Relaxed structures from a DFT study of an N dangling bond (backed by three Ga) near the interface of Al2O3 on GaN(0001)

They can include metastable forms and reference structures, such as a clean host or a free molecule. Learned potentials proposed many of the starting structures, and made any amorphous part.

A reaction's end (Al52Ga75H5N75O79, charge +1), relaxed in r2SCAN:
286
Lattice="11.4785 0 0 -0.4415 11.47 0 -0.3313 -0.3754 23.6772" pbc="T T T"
N 7.859 5.503 0.034
N 0.786 10.088 0.022
N 8.73 2.456 0.113
N 2.518 4.008 0.084
N 10.944 4.786 0.118
N 6.962 8.562 0.141
N 0.327 1.69 0.19
N 4.749 6.263 0.17
N 3.905 9.353 0.236
N 6.548 0.179 0.285
N 1.682 7.062 0.252
N 10.043 7.835 0.288
N 9.142 10.889 0.276
Ga 5.158 1.497 0.698
Ga 2.141 2.205 0.723
Ga 7.351 3.744 0.682
Ga 10.465 3.013 0.773
Ga 4.306 4.469 0.761
Ga 1.212 5.243 0.808
Ga 9.573 6.006 0.808
Ga 6.557 6.754 0.778
Ga 3.476 7.551 0.849
Ga 0.338 8.356 0.835
Ga 2.531 10.626 0.761
Ga 10.956 11.338 0.795
Ga 8.319 0.742 0.894
Ga 8.685 9.084 0.892
Ga 5.68 9.823 0.86
N 5.183 1.445 2.671
N 2.108 2.206 2.679
N 10.499 2.976 2.72
N 7.393 3.732 2.674
N 4.305 4.492 2.716
N 1.224 5.266 2.744
N 6.53 6.792 2.731
N 2.537 10.626 2.712
N 10.952 11.376 2.734
N 8.295 0.697 2.804
N 9.611 6.018 2.752
N 3.434 7.56 2.771
N 0.354 8.334 2.765
N 8.723 9.094 2.809
N 5.65 9.857 2.78
Ga 5.639 3.221 3.343
Ga 6.509 0.19 3.383
Ga 3.428 0.94 3.353
Ga 0.348 1.699 3.365
Ga 8.727 2.495 3.385
Ga 2.545 3.981 3.369
Ga 10.94 4.752 3.393
Ga 7.84 5.503 3.365
Ga 4.765 6.272 3.37
Ga 1.667 7.044 3.404
Ga 10.059 7.805 3.395
Ga 6.96 8.569 3.42
Ga 3.866 9.358 3.383
Ga 0.791 10.115 3.408
Ga 9.184 10.883 3.413
N 6.518 0.185 5.324
N 3.423 0.939 5.305
N 0.346 1.694 5.318
N 8.741 2.474 5.333
N 5.644 3.227 5.296
N 2.539 3.986 5.322
N 10.943 4.75 5.342
N 7.85 5.518 5.312
N 4.761 6.29 5.316
N 1.662 7.043 5.345
N 10.064 7.808 5.34
N 3.866 9.358 5.327
N 0.783 10.108 5.347
N 6.969 8.588 5.355
N 9.188 10.882 5.353
Ga 4.314 4.5 5.932
Ga 11.393 -0.082 6
Ga 8.291 0.684 5.967
Ga 5.185 1.451 5.954
Ga 2.102 2.204 5.978
Ga 10.51 2.965 5.986
Ga 7.407 3.74 5.959
Ga 1.224 5.261 5.994
Ga 9.612 6.025 5.969
Ga 6.532 6.794 5.956
Ga 3.432 7.567 5.955
Ga 0.345 8.323 5.992
Ga 8.749 9.092 5.981
Ga 5.635 9.871 5.965
Ga 2.544 10.631 5.979
N 8.296 0.672 7.916
N 5.175 1.455 7.896
N 2.097 2.204 7.936
N 10.52 2.953 7.944
N 7.416 3.74 7.904
N 4.314 4.512 7.872
N 9.611 6.023 7.917
N 6.544 6.813 7.895
N 3.428 7.574 7.901
N 0.349 8.316 7.943
N 8.771 9.093 7.926
N 5.634 9.883 7.908
N 2.534 10.633 7.924
N -0.072 -0.092 7.952
N 1.219 5.262 7.961
Ga 8.739 2.454 8.544
Ga 5.637 3.238 8.507
Ga 2.573 3.981 8.545
Ga 4.77 6.301 8.486
Ga 6.984 8.616 8.508
Ga 3.863 9.365 8.536
Ga 6.514 0.209 8.551
Ga 3.423 0.936 8.582
Ga 0.351 1.672 8.631
Ga 10.907 4.75 8.579
Ga 7.847 5.528 8.556
Ga 1.678 7.058 8.575
Ga 10.069 7.789 8.586
Ga 0.792 10.086 8.613
Ga 9.196 10.883 8.58
N 5.636 3.263 10.431
N 4.786 6.323 10.407
N 6.999 8.664 10.438
N 6.49 0.258 10.496
N 3.4 0.934 10.537
N 8.742 2.455 10.482
N 2.603 3.982 10.507
N 7.822 5.534 10.517
N 10.075 7.757 10.541
N 3.855 9.379 10.476
N 9.219 10.893 10.527
N 0.349 1.642 10.628
N 10.88 4.746 10.554
N 1.699 7.034 10.56
N 0.804 10.026 10.578
Ga 1.227 5.221 11.002
Ga 5.644 9.924 11.024
Ga 10.476 2.932 11.139
Ga 7.397 3.723 11.05
Ga 4.38 4.563 11.069
Ga 6.518 6.868 11.054
Ga 3.493 7.588 11.076
Ga 8.78 9.115 11.085
Ga 8.28 0.673 11.177
Ga 5.149 1.53 11.162
Ga 2.125 2.222 11.203
Ga 0.345 8.245 11.247
Ga 2.541 10.62 11.195
Ga 9.541 6.022 11.266
Ga -0.507 11.281 11.294
H 8.303 0.623 12.712
O 1.095 5.046 12.837
O 6.602 7.374 12.823
O 5.382 9.983 12.842
O 4.791 1.958 12.934
O 7.323 3.385 12.88
O 4.768 4.785 12.917
O 3.887 7.496 12.877
O 9.087 8.977 12.919
O 1.823 2.478 13.045
O 10.392 3.016 13.08
O 9.045 6.139 13.131
O -0.236 10.731 13.095
O 2.577 10.86 13.084
O 0.233 7.881 13.168
Al 8.157 7.681 13.646
Al 5.61 3.322 13.734
Al 0.497 3.609 13.787
Al 5.317 8.363 13.761
Al 8.733 2.908 13.883
Al 4.017 6.067 13.922
Al 0.832 6.396 13.931
Al 4.208 10.876 13.87
Al 10.583 9.225 14.053
Al 1.148 11.176 14.295
Al 2.826 2.449 14.519
O 8.661 1.338 14.759
O -0.296 5.258 14.833
O 2.414 6.212 14.773
O 6.978 8.616 14.846
Al 9.337 5.74 14.903
O 4.247 9.395 14.887
O 5.535 0.464 14.96
O 4.116 3.619 15.002
O 5.082 6.862 15.06
O 9.66 7.625 15.108
O 0.416 0.81 15.168
O 3.016 0.806 15.217
O 6.647 2.976 15.228
O 8.989 4.016 15.194
O 0.739 9.67 15.241
O 9.455 10.245 15.221
Al 10.149 0.502 15.37
O 1.339 3.179 15.372
Al 7.02 1.166 15.565
O 7.532 5.934 15.651
Al 7.968 9.639 15.935
Al 6.512 7.314 16.11
Al 7.467 4.215 16.29
Al 4.476 0.871 16.413
Al 2.392 6.467 16.525
Al 4.061 9.091 16.547
O 7.248 11.089 16.55
Al 0.628 1.966 16.638
Al -0.182 5.035 16.632
Al 4.348 3.966 16.731
O 2.566 8.204 16.847
O 10.335 1.39 16.875
Al 0.99 9.154 16.894
O 9.721 5.833 16.988
O 0.743 6.429 16.98
Al 9.641 7.62 17.006
O 7.982 8.274 17.084
O 6.113 1.416 17.177
O 3.81 2.371 17.285
O 5.323 8.065 17.332
O 3.931 10.725 17.284
O 5.926 4.522 17.375
O 3.242 5.218 17.43
O -0.052 3.523 17.52
O 10.799 8.902 17.456
O 8.503 3.811 17.78
Al 9.573 2.455 18.026
Al 7.136 0.379 18.059
O 1.524 1.388 18.147
O 1.601 9.889 18.49
Al 9.057 5.358 18.697
O 8.471 1.197 18.765
Al 3.301 2.309 18.974
O 9.717 7.265 19.034
Al 5.067 7.681 19.045
Al 10.238 9.26 19.145
Al 4.016 10.633 19.053
Al 1.498 -0.021 19.229
Al 5.894 4.642 19.198
O 5.833 10.793 19.211
O 2.129 3.676 19.347
O 8.649 10.127 19.34
O -0.647 10.989 19.344
Al 0.3 3.464 19.396
Al 2.929 5.318 19.374
O 4.649 6.02 19.43
O 3.762 8.857 19.426
O 10.561 2.18 19.516
O 10.701 4.963 19.458
O 1.697 6.662 19.496
O 3.456 0.556 19.612
Al 9.842 0.491 19.675
O 4.814 3.265 19.68
O 7.535 5.219 19.708
Al 1.954 8.463 19.66
Al -0.181 6.667 19.823
Al 7.075 9.693 19.828
O 6.489 8.095 19.929
O 0.141 8.52 20.112
O 1.586 -0.255 21.144
O 0.524 3.624 21.313
O 3.048 5.131 21.306
O 9.297 0.623 21.408
O 6.68 1.974 21.376
O 3.374 2.294 21.533
O 5.814 4.752 21.531
O 2.083 8.745 21.464
O 4.056 10.651 21.503
H 4.953 11.015 21.52
Al 5.237 2.934 21.559
O 8.933 3.838 21.577
O 10.782 6.315 21.562
O 7.164 9.803 21.613
Al 3.096 0.522 21.732
Al 7.603 5.14 21.657
O 8.017 6.931 21.72
O 4.833 7.627 21.744
O 9.985 9.264 21.715
Al 0.456 9.603 21.76
Al 8.316 2.112 21.904
Al 2.215 3.66 21.878
Al 10.587 4.511 21.915
Al 6.633 8.074 21.883
Al 4.485 5.873 21.99
Al 9.627 7.523 22.142
Al 3.675 8.929 22.097
Al 8.725 10.478 22.137
H -0.027 1.303 22.846
H 1.348 6.699 22.909
H 6.377 -0.199 22.96
N 5.25 2.867 23.644
N 3.082 0.518 23.665

A reaction's end (Al52Ga75H5N75O79, charge +1), relaxed in r2SCAN:
286
Lattice="11.4785 0 0 -0.4415 11.47 0 -0.3313 -0.3754 23.6772" pbc="T T T"
N 7.869 5.511 0.024
N 0.804 10.087 0.039
N 8.741 2.469 0.117
N 2.533 4.005 0.069
N 10.957 4.784 0.129
N 6.974 8.579 0.087
N 0.339 1.689 0.187
N 4.759 6.281 0.155
N 3.92 9.362 0.177
N 9.147 10.896 0.237
N 6.534 0.191 0.252
N 1.688 7.062 0.251
N 10.05 7.833 0.298
Ga 5.159 1.498 0.688
Ga 2.164 2.193 0.695
Ga 7.356 3.753 0.681
Ga 4.317 4.479 0.745
Ga 2.557 10.627 0.746
Ga 8.304 0.737 0.849
Ga 10.478 3.009 0.779
Ga 1.231 5.24 0.803
Ga 9.581 6.007 0.809
Ga 6.569 6.778 0.75
Ga 3.484 7.576 0.819
Ga 0.347 8.356 0.84
Ga 5.683 9.836 0.819
Ga 10.958 11.336 0.784
Ga 8.686 9.096 0.869
N 5.18 1.453 2.671
N 2.11 2.205 2.667
N 10.498 2.977 2.726
N 7.391 3.739 2.674
N 4.305 4.499 2.706
N 1.225 5.266 2.743
N 6.531 6.801 2.714
N 2.541 10.625 2.706
N 10.946 11.376 2.728
N 8.287 0.698 2.775
N 9.608 6.02 2.755
N 3.435 7.568 2.752
N 0.351 8.333 2.77
N 8.718 9.099 2.794
N 5.649 9.859 2.755
Ga 3.427 0.941 3.344
Ga 5.636 3.225 3.338
Ga 6.505 0.191 3.366
Ga 0.349 1.699 3.356
Ga 8.72 2.491 3.374
Ga 2.547 3.98 3.358
Ga 10.938 4.754 3.39
Ga 7.834 5.509 3.362
Ga 4.764 6.281 3.354
Ga 1.67 7.047 3.395
Ga 10.051 7.81 3.389
Ga 6.954 8.576 3.407
Ga 3.87 9.361 3.372
Ga 0.791 10.117 3.398
Ga 9.174 10.889 3.4
N 6.508 0.184 5.318
N 3.413 0.938 5.304
N 0.335 1.694 5.316
N 8.725 2.474 5.332
N 5.634 3.228 5.298
N 2.53 3.986 5.32
N 10.929 4.753 5.344
N 7.835 5.521 5.316
N 4.751 6.294 5.31
N 1.653 7.045 5.343
N 10.047 7.812 5.342
N 3.859 9.359 5.324
N 0.772 10.108 5.343
N 9.17 10.883 5.348
N 6.956 8.591 5.35
Ga 5.176 1.45 5.948
Ga 4.306 4.503 5.927
Ga 11.377 -0.084 5.991
Ga 8.275 0.684 5.969
Ga 2.092 2.201 5.971
Ga 10.495 2.965 5.978
Ga 7.394 3.743 5.962
Ga 1.211 5.262 5.985
Ga 9.596 6.028 5.971
Ga 6.52 6.8 5.957
Ga 3.421 7.569 5.95
Ga 0.33 8.323 5.987
Ga 8.732 9.095 5.982
Ga 5.625 9.874 5.965
Ga 2.533 10.629 5.971
N -0.098 -0.098 7.949
N 8.272 0.672 7.928
N 5.159 1.451 7.899
N 2.078 2.198 7.935
N 10.496 2.956 7.943
N 7.394 3.744 7.919
N 4.299 4.512 7.876
N 9.584 6.024 7.927
N 6.525 6.819 7.906
N 3.406 7.574 7.903
N 0.323 8.312 7.945
N 8.742 9.093 7.937
N 5.616 9.886 7.918
N 2.513 10.626 7.922
N 1.193 5.261 7.959
Ga 5.614 3.23 8.513
Ga 2.55 3.982 8.528
Ga 4.751 6.304 8.488
Ga 6.957 8.62 8.533
Ga 3.846 9.365 8.538
Ga 6.49 0.208 8.571
Ga 3.407 0.927 8.575
Ga 0.323 1.669 8.616
Ga 8.718 2.454 8.551
Ga 10.88 4.751 8.581
Ga 7.822 5.534 8.575
Ga 1.654 7.056 8.57
Ga 10.041 7.791 8.594
Ga 0.769 10.084 8.608
Ga 9.172 10.882 8.588
N 4.758 6.327 10.416
N 6.454 0.264 10.532
N 3.378 0.916 10.536
N 8.716 2.456 10.495
N 5.603 3.244 10.452
N 2.574 3.979 10.49
N 6.959 8.671 10.475
N 3.831 9.376 10.48
N 9.189 10.889 10.542
N 0.31 1.634 10.612
N 10.843 4.75 10.566
N 7.784 5.54 10.553
N 1.665 7.027 10.563
N 10.033 7.759 10.557
N 0.775 10.018 10.577
Ga 4.349 4.56 11.049
Ga 1.196 5.212 10.998
Ga 2.091 2.206 11.146
Ga 10.453 2.931 11.146
Ga 7.366 3.718 11.059
Ga 6.478 6.879 11.096
Ga 3.456 7.59 11.07
Ga 8.743 9.117 11.114
Ga 5.6 9.935 11.077
Ga 8.255 0.674 11.197
Ga 5.098 1.525 11.196
Ga 0.308 8.238 11.247
Ga 2.513 10.603 11.204
Ga 9.506 6.028 11.298
Ga -0.532 11.273 11.295
H 8.289 0.62 12.733
O 1.082 5.004 12.837
O 7.294 3.353 12.89
O 4.765 4.786 12.891
O 6.531 7.406 12.882
O 3.832 7.507 12.884
O 5.288 10.019 12.897
O 4.674 1.978 13.009
O 1.842 2.405 12.982
O 9.025 8.979 12.96
O 10.405 2.999 13.103
O -0.263 10.706 13.099
O 2.535 10.799 13.087
O 9.006 6.162 13.191
O 0.16 7.838 13.161
Al 8.101 7.683 13.695
Al 5.605 3.336 13.76
Al 0.57 3.521 13.762
Al 5.209 8.408 13.781
Al 8.733 2.928 13.896
Al 3.957 6.034 13.873
Al 0.798 6.367 13.918
Al 4.12 10.941 13.992
Al 10.558 9.22 14.066
Al 1.133 11.08 14.307
Al 2.98 2.341 14.37
O 2.382 6.186 14.736
O 8.685 1.363 14.782
O -0.3 5.29 14.876
O 5.602 0.467 15.025
O 4.133 3.632 14.98
Al 9.343 5.771 14.971
O 6.941 8.565 14.966
O 4.254 9.432 15
O 4.951 6.817 15.076
O 0.492 0.75 15.209
O 3.157 0.691 15.16
O 8.917 4.071 15.18
O 9.528 7.681 15.202
O 0.7 9.552 15.225
O 9.459 10.296 15.206
O 6.638 2.982 15.251
O 1.46 3.1 15.285
Al 10.207 0.549 15.366
Al 7.062 1.196 15.612
O 7.499 5.982 15.806
Al 7.986 9.673 15.894
Al 6.315 7.227 16.076
Al 7.435 4.221 16.32
Al 4.549 0.854 16.507
Al 2.459 6.523 16.465
Al 0.725 2.034 16.616
O 7.285 11.096 16.584
Al 4.308 3.968 16.713
Al -0.103 5.185 16.665
Al 4.106 9.191 16.695
O 10.397 1.565 16.794
O 0.749 6.712 16.836
O 2.673 8.214 16.852
Al 0.966 8.924 16.865
O 9.747 5.852 16.98
Al 9.61 7.638 17.11
O 6.186 1.454 17.244
O 3.836 2.363 17.274
O 8.022 8.549 17.324
O 5.887 4.519 17.379
O 3.18 5.218 17.395
O 5.393 8.071 17.405
O 0.176 3.664 17.482
O 10.753 8.929 17.467
O 4.039 10.774 17.485
O 8.511 3.818 17.775
Al 9.549 2.451 18.014
Al 7.166 0.368 18.109
O 1.571 1.407 18.122
O 1.536 9.803 18.449
O 8.543 1.156 18.747
Al 9.065 5.343 18.711
Al 7.361 9.217 18.871
Al 3.326 2.299 18.972
O 9.66 7.198 19.014
Al 5.047 7.645 19.142
Al 10.369 9.398 19.141
Al 1.6 -0.038 19.172
Al 5.89 4.611 19.21
O 6.069 10.57 19.151
O -0.589 11.094 19.308
Al 0.347 3.499 19.361
O 2.175 3.667 19.377
O 10.724 4.972 19.426
Al 2.909 5.321 19.378
O 4.631 5.979 19.405
O 1.653 6.643 19.444
O 3.753 8.814 19.414
Al 4.192 10.625 19.371
O 10.583 2.243 19.459
O 8.741 10.062 19.49
O 3.46 0.568 19.589
Al 9.905 0.551 19.71
O 4.839 3.23 19.677
O 7.533 5.202 19.701
Al 1.946 8.447 19.652
Al -0.215 6.672 19.839
O 6.569 8.059 19.877
O 0.114 8.502 20.108
H 6.693 10.371 20.921
O 1.63 -0.31 21.117
O 6.735 2.036 21.338
O 0.54 3.633 21.298
O 3.045 5.148 21.302
O 4.059 10.613 21.315
O 9.345 0.665 21.414
O 3.412 2.273 21.541
O 5.813 4.765 21.516
O 2.066 8.645 21.466
Al 5.252 2.921 21.56
O 8.961 3.863 21.573
O 10.776 6.309 21.563
Al 3.2 0.446 21.671
Al 7.608 5.151 21.657
O 8.03 6.954 21.703
O 4.852 7.641 21.652
O 7.098 9.901 21.678
Al 6.645 8.111 21.793
O 10.021 9.264 21.758
Al 0.503 9.589 21.789
Al 8.344 2.148 21.917
Al 2.242 3.639 21.854
Al 10.612 4.509 21.932
Al 4.487 5.891 21.979
Al 3.688 9 22.009
Al 8.761 10.492 22.083
Al 9.638 7.529 22.157
H -0.02 1.303 22.843
H 6.23 -0.203 22.91
H 1.356 6.71 22.908
N 3.105 0.507 23.642
N 5.266 2.873 23.641

A reaction's end (Al52Ga75H5N75O79, charge +1), relaxed in r2SCAN:
286
Lattice="11.4785 0 0 -0.4415 11.47 0 -0.3313 -0.3754 23.6772" pbc="T T T"
N 7.875 5.508 0.029
N 0.796 10.092 0.029
N 8.74 2.46 0.107
N 2.534 4.005 0.081
N 10.961 4.79 0.112
N 6.97 8.563 0.143
N 6.548 0.172 0.223
N 0.34 1.692 0.186
N 4.759 6.266 0.159
N 1.692 7.065 0.243
N 3.912 9.368 0.185
N 10.053 7.84 0.284
N 9.161 10.893 0.28
Ga 5.164 1.475 0.67
Ga 2.163 2.194 0.71
Ga 7.367 3.759 0.686
Ga 4.325 4.469 0.739
Ga 2.548 10.626 0.745
Ga 10.495 3.018 0.781
Ga 1.233 5.25 0.804
Ga 9.59 6.015 0.805
Ga 6.563 6.761 0.771
Ga 3.488 7.575 0.817
Ga 0.351 8.361 0.833
Ga 5.672 9.826 0.833
Ga 10.974 11.339 0.8
Ga 8.305 0.724 0.858
Ga 8.692 9.085 0.889
N 5.193 1.448 2.649
N 2.118 2.204 2.67
N 10.508 2.976 2.718
N 7.402 3.733 2.664
N 4.321 4.487 2.693
N 1.235 5.266 2.739
N 9.621 6.019 2.748
N 6.539 6.791 2.724
N 3.445 7.564 2.749
N 2.547 10.625 2.704
N 10.96 11.378 2.736
N 8.294 0.697 2.774
N 0.362 8.334 2.763
N 8.73 9.095 2.805
N 5.655 9.858 2.761
Ga 3.439 0.938 3.343
Ga 5.647 3.216 3.335
Ga 6.513 0.188 3.37
Ga 0.361 1.699 3.364
Ga 8.733 2.488 3.374
Ga 2.558 3.979 3.357
Ga 10.95 4.755 3.391
Ga 7.849 5.506 3.361
Ga 4.771 6.274 3.354
Ga 1.68 7.048 3.395
Ga 10.067 7.808 3.393
Ga 6.963 8.572 3.409
Ga 3.874 9.358 3.373
Ga 0.802 10.115 3.404
Ga 9.187 10.887 3.402
N 6.523 0.184 5.313
N 3.431 0.937 5.297
N 0.353 1.694 5.315
N 8.746 2.472 5.322
N 5.65 3.224 5.288
N 2.548 3.984 5.311
N 10.949 4.749 5.339
N 7.855 5.517 5.307
N 4.765 6.289 5.303
N 1.67 7.043 5.338
N 10.069 7.809 5.338
N 6.972 8.589 5.346
N 3.871 9.357 5.32
N 0.79 10.108 5.344
N 9.191 10.883 5.344
Ga 4.321 4.5 5.926
Ga 6.535 6.795 5.949
Ga -0.081 -0.083 5.995
Ga 8.293 0.682 5.963
Ga 5.191 1.448 5.951
Ga 2.111 2.202 5.973
Ga 10.515 2.963 5.981
Ga 7.412 3.739 5.952
Ga 1.233 5.261 5.987
Ga 9.617 6.025 5.966
Ga 3.438 7.567 5.95
Ga 0.351 8.322 5.989
Ga 8.752 9.093 5.975
Ga 5.639 9.871 5.96
Ga 2.551 10.631 5.976
N -0.069 -0.093 7.949
N 8.297 0.67 7.913
N 5.179 1.451 7.895
N 2.102 2.2 7.932
N 10.523 2.951 7.94
N 7.419 3.739 7.898
N 4.317 4.511 7.867
N 9.612 6.022 7.913
N 6.545 6.813 7.89
N 3.431 7.575 7.897
N 0.353 8.315 7.94
N 8.771 9.092 7.922
N 5.636 9.882 7.905
N 2.538 10.631 7.923
N 1.223 5.26 7.956
Ga 8.741 2.452 8.541
Ga 5.639 3.235 8.504
Ga 2.576 3.977 8.543
Ga 4.772 6.301 8.485
Ga 6.983 8.616 8.51
Ga 3.867 9.364 8.541
Ga 6.516 0.203 8.555
Ga 3.427 0.934 8.586
Ga 0.356 1.671 8.63
Ga 10.91 4.749 8.575
Ga 7.847 5.528 8.553
Ga 1.682 7.056 8.573
Ga 10.071 7.789 8.582
Ga 0.796 10.086 8.613
Ga 9.199 10.882 8.576
N 5.636 3.257 10.428
N 4.782 6.323 10.406
N 6.994 8.664 10.442
N 6.492 0.249 10.502
N 3.401 0.931 10.543
N 8.741 2.454 10.479
N 2.602 3.976 10.506
N 7.818 5.533 10.514
N 10.074 7.755 10.536
N 3.854 9.378 10.483
N 9.221 10.891 10.524
N 0.352 1.641 10.629
N 10.879 4.746 10.55
N 1.699 7.032 10.557
N 0.806 10.025 10.58
Ga 7.395 3.722 11.049
Ga 1.227 5.219 10.998
Ga 10.477 2.931 11.133
Ga 4.379 4.56 11.063
Ga 6.513 6.867 11.058
Ga 3.491 7.587 11.084
Ga 8.777 9.112 11.082
Ga 5.639 9.92 11.05
Ga 8.283 0.671 11.175
Ga 5.153 1.524 11.166
Ga 2.128 2.218 11.215
Ga 0.343 8.242 11.244
Ga 2.542 10.619 11.211
Ga 9.538 6.021 11.263
Ga -0.508 11.279 11.293
H 8.319 0.625 12.711
O 1.101 5.04 12.834
O 6.581 7.374 12.825
O 4.811 1.94 12.94
O 7.32 3.385 12.879
O 4.762 4.781 12.909
O 3.87 7.497 12.89
O 9.075 8.968 12.916
O 5.351 9.977 12.871
O 1.826 2.467 13.064
O 10.392 3.014 13.075
O 9.033 6.132 13.127
O -0.245 10.731 13.094
O 2.566 10.86 13.104
O 0.226 7.875 13.163
Al 8.14 7.673 13.643
Al 5.599 3.323 13.728
Al 0.495 3.606 13.787
Al 5.293 8.359 13.794
Al 8.735 2.909 13.872
Al 4.006 6.055 13.921
Al 0.829 6.393 13.925
Al 4.187 10.867 13.916
Al 10.574 9.219 14.05
Al 1.128 11.176 14.306
Al 2.81 2.435 14.559
O 8.642 1.347 14.761
O -0.303 5.251 14.819
O 2.405 6.209 14.773
O 6.963 8.604 14.846
Al 9.329 5.737 14.901
O 5.508 0.463 15.006
O 4.091 3.631 14.993
O 4.248 9.404 14.964
O 5.074 6.842 15.06
O 9.646 7.62 15.102
O 0.38 0.811 15.177
O 6.618 2.988 15.231
O 8.978 4.01 15.19
O 0.719 9.668 15.239
O 9.444 10.237 15.208
O 2.996 0.789 15.262
Al 10.114 0.493 15.381
O 1.315 3.176 15.388
Al 6.999 1.185 15.566
O 7.525 5.934 15.649
Al 7.965 9.618 15.923
Al 6.493 7.307 16.116
Al 7.457 4.221 16.283
Al 4.479 0.84 16.488
Al 2.395 6.483 16.522
O 7.264 11.082 16.527
Al 0.591 1.956 16.642
Al -0.18 5.023 16.614
Al 4.054 9.143 16.649
Al 4.346 3.981 16.716
O 10.291 1.357 16.907
O 2.555 8.216 16.855
Al 0.98 9.158 16.893
O 9.721 5.819 16.969
O 0.745 6.411 16.977
Al 9.626 7.606 17.005
O 7.971 8.267 17.083
O 6.142 1.422 17.198
O 3.826 2.385 17.285
O 5.317 8.047 17.345
O 5.919 4.533 17.374
O 3.245 5.229 17.429
O 10.781 8.894 17.435
O 3.968 10.745 17.449
O -0.1 3.51 17.516
O 8.48 3.82 17.783
Al 7.154 0.332 18.03
Al 9.554 2.472 18.03
O 1.497 1.417 18.143
O 1.563 9.884 18.485
Al 9.059 5.369 18.693
O 8.413 1.229 18.82
Al 3.265 2.311 18.948
O 9.695 7.232 19.01
Al 5.067 7.676 19.06
Al 10.258 9.293 19.113
Al 1.516 -0.012 19.226
Al 5.895 4.652 19.188
O 2.13 3.686 19.335
O 8.662 10.145 19.317
Al 4.073 10.651 19.339
O 5.898 10.822 19.256
O -0.642 11.016 19.314
Al 0.295 3.457 19.389
Al 2.916 5.333 19.365
O 4.651 6.006 19.443
O 3.745 8.814 19.422
O 10.53 2.191 19.527
O 10.699 4.955 19.466
O 1.682 6.651 19.487
O 3.392 0.612 19.6
Al 1.94 8.456 19.65
Al 9.84 0.491 19.653
O 4.872 3.228 19.7
O 7.535 5.205 19.721
Al -0.19 6.67 19.803
O 6.495 8.1 19.93
Al 7.103 9.692 19.852
O 0.116 8.51 20.073
H 6.851 1.85 20.316
O 1.57 -0.263 21.141
O 6.779 2.072 21.259
O 0.532 3.615 21.308
O 3.064 5.112 21.3
O 3.983 10.636 21.32
O 9.316 0.628 21.406
O 5.816 4.764 21.549
O 2.042 8.672 21.468
O 3.393 2.293 21.552
Al 5.158 3.002 21.579
O 8.963 3.859 21.579
O 10.791 6.33 21.553
O 7.236 9.777 21.621
Al 3.158 0.457 21.681
Al 7.609 5.165 21.66
O 8.025 6.941 21.719
O 4.832 7.652 21.738
O 10.02 9.271 21.721
Al 0.474 9.599 21.762
Al 8.483 2.15 21.943
Al 2.22 3.646 21.879
Al 10.621 4.54 21.909
Al 6.631 8.086 21.888
Al 4.48 5.91 21.977
Al 3.667 9.015 22.011
Al 9.637 7.536 22.138
Al 8.763 10.473 22.147
H 0.003 1.293 22.842
H 6.25 -0.267 22.882
H 1.354 6.72 22.9
N 3.096 0.514 23.647
N 5.291 2.851 23.593
